Relaxed surfaces of Cu2Al2NiAg3 (P4/nmm)

Miller indices refer to the conventional cell with roughly a = 2.9 Å, c = 26.6 Å. A slab's termination, or an adsorbate's site, needn't be the most stable one. Unless it was free, the lattice is the bulk crystal's, which may come from another functional.

A (001) slab with O added as an adsorbate (Ag30Al20Cu20Ni10O), relaxed in r2SCAN with the first 40 atoms held:
81
Lattice="2.9267 5.8535 0 -5.8535 2.9267 0 0 0 38.6076" pbc="T T F"
Ag -3.658 2.195 5.968
Ag -0.732 2.195 5.968
Ag -3.658 5.122 5.968
Ag -0.732 5.122 5.968
Ag 2.195 5.122 5.968
Ag -5.122 3.658 7.961
Ag -2.195 3.658 7.961
Ag 0.732 3.658 7.961
Ag -2.195 6.585 7.961
Ag 0.732 6.585 7.961
Ag -3.658 2.195 9.998
Ag -0.732 2.195 9.998
Ag -3.658 5.122 9.998
Ag -0.732 5.122 9.998
Ag 2.195 5.122 9.998
Cu -5.122 3.658 11.738
Cu -2.195 3.658 11.738
Cu 0.732 3.658 11.738
Cu -2.195 6.585 11.738
Cu 0.732 6.585 11.738
Al -3.658 2.195 13.165
Al -0.732 2.195 13.165
Al -3.658 5.122 13.165
Al -0.732 5.122 13.165
Al 2.195 5.122 13.165
Ni -5.122 3.658 14.558
Ni -2.195 3.658 14.558
Ni 0.732 3.658 14.558
Ni -2.195 6.585 14.558
Ni 0.732 6.585 14.558
Al -3.658 2.195 15.939
Al -0.732 2.195 15.939
Al -3.658 5.122 15.939
Al -0.732 5.122 15.939
Al 2.195 5.122 15.939
Cu -5.122 3.658 17.361
Cu -2.195 3.658 17.361
Cu 0.732 3.658 17.361
Cu -2.195 6.585 17.361
Cu 0.732 6.585 17.361
Cu -3.659 2.195 18.741
Cu -0.732 2.195 18.742
Cu -3.658 5.122 18.741
Cu -0.732 5.122 18.741
Cu 2.195 5.121 18.741
Al -5.122 3.658 20.161
Al -2.195 3.659 20.161
Al 0.732 3.658 20.161
Al -2.195 6.585 20.164
Al 0.732 6.586 20.161
Ni -3.659 2.197 21.538
Ni -0.732 2.195 21.534
Ni -3.658 5.12 21.538
Ni -0.73 5.123 21.538
Ni 2.193 5.121 21.538
Al -5.125 3.657 22.931
Al -2.191 3.66 22.931
Al 0.733 3.655 22.931
Al -2.195 6.585 22.936
Al 0.731 6.589 22.931
Cu -3.66 2.201 24.36
Cu -0.732 2.195 24.36
Cu -3.657 5.116 24.36
Cu -0.726 5.124 24.36
Cu 2.189 5.12 24.36
Ag -5.127 3.65 26.108
Ag -2.19 3.667 26.108
Ag 0.74 3.653 26.108
Ag -2.195 6.585 26.109
Ag 0.723 6.591 26.108
Ag -0.732 2.195 28.102
Ag -3.66 2.211 28.152
Ag -3.657 5.106 28.152
Ag -0.716 5.124 28.152
Ag 2.179 5.12 28.152
Ag -2.195 6.585 30.1
Ag -5.078 3.608 30.163
Ag -2.239 3.709 30.163
Ag 0.782 3.702 30.163
Ag 0.681 6.542 30.163
O -0.732 2.195 30.814
